Relaxed structures: LaBiAl2O6

A uniaxial stress strained LaBiAl2O6 along [100]. Positive strain is tensile. Indices refer to the conventional cell of the ordered crystal (Imm2). The atoms and the rest of the lattice relaxed, so that the only stress is the imposed one.

LaBiAl2O6 (Imm2), relaxed in LDA (CP2K) (doubtful: this method may have relaxed the cell to another structure than the given one):
{"group": "Imm2", "cell": {"a": 5.305, "b": 7.466, "c": 5.345}, "sites": [["Al", "4d", 0, 0.2496, 0.5029], ["Bi", "2b", 0, 0.5, 0.9796], ["La", "2a", 0, 0, 0.0013], ["O", "2a", 0, 0, 0.5543], ["O", "2b", 0, 0.5, 0.4558], ["O", "8e", 0.2457, 0.2793, 0.7603]]}

LaBiAl2O6 (Imm2), -3% uniaxial strain along [100], relaxed in HSE06 (our DFT code):
{"group": "Imm2", "cell": {"a": 5.204, "b": 7.609, "c": 5.421}, "sites": [["Al", "4d", 0, 0.2539, 0.4972], ["Bi", "2a", 0, 0, 0.9337], ["La", "2b", 0, 0.5, 0.9856], ["O", "2a", 0, 0, 0.4926], ["O", "2b", 0, 0.5, 0.5426], ["O", "8e", 0.2463, 0.2265, 0.7578]]}

LaBiAl2O6 (Imm2), -3% uniaxial strain along [100], relaxed in PBEsol (our DFT code) (doubtful: this method may have relaxed the cell to another structure than the given one):
{"group": "Imm2", "cell": {"a": 5.181, "b": 7.596, "c": 5.399}, "sites": [["Al", "4d", 0, 0.2504, 0.4977], ["Bi", "2a", 0, 0, 0.9758], ["La", "2b", 0, 0.5, 0.9961], ["O", "2a", 0, 0, 0.4426], ["O", "2b", 0, 0.5, 0.5536], ["O", "8e", 0.246, 0.2178, 0.7541]]}

LaBiAl2O6 (Imm2), -3% uniaxial strain along [100], relaxed in r2SCAN (our DFT code):
{"group": "Imm2", "cell": {"a": 5.216, "b": 7.63, "c": 5.428}, "sites": [["Al", "4d", 0, 0.2536, 0.4972], ["Bi", "2a", 0, 0, 0.9363], ["La", "2b", 0, 0.5, 0.9858], ["O", "2a", 0, 0, 0.4925], ["O", "2b", 0, 0.5, 0.5395], ["O", "8e", 0.2461, 0.2279, 0.7579]]}

LaBiAl2O6 (Imm2), -3% uniaxial strain along [100], relaxed in LDA (CP2K) (doubtful: this method may have relaxed the cell to another structure than the given one):
{"group": "Imm2", "cell": {"a": 5.146, "b": 7.548, "c": 5.356}, "sites": [["Al", "4d", 0, 0.2504, 0.4978], ["Bi", "2a", 0, 0, 0.9783], ["La", "2b", 0, 0.5, 0.9961], ["O", "2a", 0, 0, 0.4491], ["O", "2b", 0, 0.5, 0.5479], ["O", "8e", 0.2467, 0.2215, 0.7533]]}

LaBiAl2O6 (Imm2), -1.5% uniaxial strain along [100], relaxed in HSE06 (our DFT code):
{"group": "Imm2", "cell": {"a": 5.285, "b": 7.564, "c": 5.418}, "sites": [["Al", "4d", 0, 0.2461, 0.5037], ["Bi", "2b", 0, 0.5, 0.0679], ["La", "2a", 0, 0, 0.0145], ["O", "2a", 0, 0, 0.4569], ["O", "2b", 0, 0.5, 0.5067], ["O", "8e", 0.2459, 0.2737, 0.2416]]}

LaBiAl2O6 (Imm2), -1.5% uniaxial strain along [100], relaxed in PBEsol (our DFT code) (doubtful: this method may have relaxed the cell to another structure than the given one):
{"group": "Imm2", "cell": {"a": 5.261, "b": 7.554, "c": 5.391}, "sites": [["Al", "4d", 0, 0.2504, 0.4974], ["Bi", "2a", 0, 0, 0.9738], ["La", "2b", 0, 0.5, 0.9959], ["O", "2a", 0, 0, 0.4432], ["O", "2b", 0, 0.5, 0.5538], ["O", "8e", 0.2455, 0.2175, 0.7547]]}

LaBiAl2O6 (Imm2), -1.5% uniaxial strain along [100], relaxed in r2SCAN (our DFT code):
{"group": "Imm2", "cell": {"a": 5.297, "b": 7.585, "c": 5.424}, "sites": [["Al", "4d", 0, 0.2465, 0.5037], ["Bi", "2b", 0, 0.5, 0.0647], ["La", "2a", 0, 0, 0.0139], ["O", "2a", 0, 0, 0.4592], ["O", "2b", 0, 0.5, 0.508], ["O", "8e", 0.2458, 0.2728, 0.2417]]}

LaBiAl2O6 (Imm2), -1.5% uniaxial strain along [100], relaxed in LDA (CP2K) (doubtful: this method may have relaxed the cell to another structure than the given one):
{"group": "Imm2", "cell": {"a": 5.226, "b": 7.506, "c": 5.35}, "sites": [["Al", "4d", 0, 0.2504, 0.4975], ["Bi", "2a", 0, 0, 0.9768], ["La", "2b", 0, 0.5, 0.9959], ["O", "2a", 0, 0, 0.4491], ["O", "2b", 0, 0.5, 0.5482], ["O", "8e", 0.2462, 0.2211, 0.7538]]}

LaBiAl2O6 (Imm2), +1.5% uniaxial strain along [100], relaxed in HSE06 (our DFT code):
{"group": "Imm2", "cell": {"a": 5.446, "b": 7.482, "c": 5.418}, "sites": [["Al", "4d", 0, 0.2459, 0.5058], ["Bi", "2b", 0, 0.5, 0.0713], ["La", "2a", 0, 0, 0.0144], ["O", "2a", 0, 0, 0.4549], ["O", "2b", 0, 0.5, 0.5053], ["O", "8e", 0.2455, 0.2745, 0.2406]]}

LaBiAl2O6 (Imm2), +1.5% uniaxial strain along [100], relaxed in PBEsol (our DFT code) (doubtful: this method may have relaxed the cell to another structure than the given one):
{"group": "Imm2", "cell": {"a": 5.421, "b": 7.477, "c": 5.377}, "sites": [["Al", "4d", 0, 0.2496, 0.5034], ["Bi", "2b", 0, 0.5, 0.0306], ["La", "2a", 0, 0, 0.0044], ["O", "2a", 0, 0, 0.4457], ["O", "2b", 0, 0.5, 0.5555], ["O", "8e", 0.2445, 0.2831, 0.2442]]}

LaBiAl2O6 (Imm2), +1.5% uniaxial strain along [100], relaxed in r2SCAN (our DFT code):
{"group": "Imm2", "cell": {"a": 5.458, "b": 7.501, "c": 5.424}, "sites": [["Al", "4d", 0, 0.2463, 0.5056], ["Bi", "2b", 0, 0.5, 0.0681], ["La", "2a", 0, 0, 0.0139], ["O", "2a", 0, 0, 0.4575], ["O", "2b", 0, 0.5, 0.5064], ["O", "8e", 0.2454, 0.2733, 0.2407]]}

LaBiAl2O6 (Imm2), +1.5% uniaxial strain along [100], relaxed in LDA (CP2K) (doubtful: this method may have relaxed the cell to another structure than the given one):
{"group": "Imm2", "cell": {"a": 5.385, "b": 7.429, "c": 5.341}, "sites": [["Al", "4d", 0, 0.2495, 0.5033], ["Bi", "2b", 0, 0.5, 0.0295], ["La", "2a", 0, 0, 0.0048], ["O", "2a", 0, 0, 0.4514], ["O", "2b", 0, 0.5, 0.5482], ["O", "8e", 0.2452, 0.2795, 0.2448]]}

LaBiAl2O6 (Imm2), +3% uniaxial strain along [100], relaxed in HSE06 (our DFT code):
{"group": "Imm2", "cell": {"a": 5.526, "b": 7.442, "c": 5.42}, "sites": [["Al", "4d", 0, 0.2458, 0.4989], ["Bi", "2b", 0, 0.5, 0.933], ["La", "2a", 0, 0, 0.9914], ["O", "2a", 0, 0, 0.5522], ["O", "2b", 0, 0.5, 0.5008], ["O", "8e", 0.2454, 0.275, 0.7658]]}

LaBiAl2O6 (Imm2), +3% uniaxial strain along [100], relaxed in PBEsol (our DFT code) (doubtful: this method may have relaxed the cell to another structure than the given one):
{"group": "Imm2", "cell": {"a": 5.501, "b": 7.443, "c": 5.372}, "sites": [["Al", "4d", 0, 0.2496, 0.5038], ["Bi", "2b", 0, 0.5, 0.0336], ["La", "2a", 0, 0, 0.0045], ["O", "2a", 0, 0, 0.4455], ["O", "2b", 0, 0.5, 0.5543], ["O", "8e", 0.2441, 0.2833, 0.2436]]}

LaBiAl2O6 (Imm2), +3% uniaxial strain along [100], relaxed in r2SCAN (our DFT code):
{"group": "Imm2", "cell": {"a": 5.539, "b": 7.46, "c": 5.427}, "sites": [["Al", "4d", 0, 0.2462, 0.5068], ["Bi", "2b", 0, 0.5, 0.0696], ["La", "2a", 0, 0, 0.0141], ["O", "2a", 0, 0, 0.4565], ["O", "2b", 0, 0.5, 0.5059], ["O", "8e", 0.2452, 0.2737, 0.2401]]}

LaBiAl2O6 (Imm2), +3% uniaxial strain along [100], relaxed in LDA (CP2K) (doubtful: this method may have relaxed the cell to another structure than the given one):
{"group": "Imm2", "cell": {"a": 5.464, "b": 7.401, "c": 5.341}, "sites": [["Al", "4d", 0, 0.2488, 0.5046], ["Bi", "2b", 0, 0.5, 0.0459], ["La", "2a", 0, 0, 0.0076], ["O", "2a", 0, 0, 0.4543], ["O", "2b", 0, 0.5, 0.5306], ["O", "8e", 0.245, 0.277, 0.2431]]}

LaBiAl2O6 (Imm2), +3% uniaxial strain along [100], other dimensions held, relaxed in HSE06 (our DFT code):
{"group": "Imm2", "cell": {"a": 5.526, "b": 7.523, "c": 5.417}, "sites": [["Al", "4d", 0, 0.2454, 0.4993], ["Bi", "2b", 0, 0.5, 0.9307], ["La", "2a", 0, 0, 0.9915], ["O", "2a", 0, 0, 0.5523], ["O", "2b", 0, 0.5, 0.5018], ["O", "8e", 0.2454, 0.2753, 0.7658]]}

LaBiAl2O6 (Imm2), +3% uniaxial strain along [100], other dimensions held, relaxed in PBEsol (our DFT code) (doubtful: this method may have relaxed the cell to another structure than the given one):
{"group": "Imm2", "cell": {"a": 5.501, "b": 7.515, "c": 5.383}, "sites": [["Al", "4d", 0, 0.2494, 0.5038], ["Bi", "2b", 0, 0.5, 0.037], ["La", "2a", 0, 0, 0.0045], ["O", "2a", 0, 0, 0.4446], ["O", "2b", 0, 0.5, 0.5527], ["O", "8e", 0.2442, 0.2838, 0.2433]]}

LaBiAl2O6 (Imm2), +3% uniaxial strain along [100], other dimensions held, relaxed in r2SCAN (our DFT code):
{"group": "Imm2", "cell": {"a": 5.539, "b": 7.542, "c": 5.424}, "sites": [["Al", "4d", 0, 0.2459, 0.5064], ["Bi", "2b", 0, 0.5, 0.0719], ["La", "2a", 0, 0, 0.0139], ["O", "2a", 0, 0, 0.4561], ["O", "2b", 0, 0.5, 0.5051], ["O", "8e", 0.2452, 0.2742, 0.24]]}

LaBiAl2O6 (Imm2), +3% uniaxial strain along [100], other dimensions held, relaxed in LDA (CP2K) (doubtful: this method may have relaxed the cell to another structure than the given one):
{"group": "Imm2", "cell": {"a": 5.464, "b": 7.466, "c": 5.345}, "sites": [["Al", "4d", 0, 0.2477, 0.5049], ["Bi", "2b", 0, 0.5, 0.0562], ["La", "2a", 0, 0, 0.0094], ["O", "2a", 0, 0, 0.4571], ["O", "2b", 0, 0.5, 0.5169], ["O", "8e", 0.2456, 0.2744, 0.2426]]}
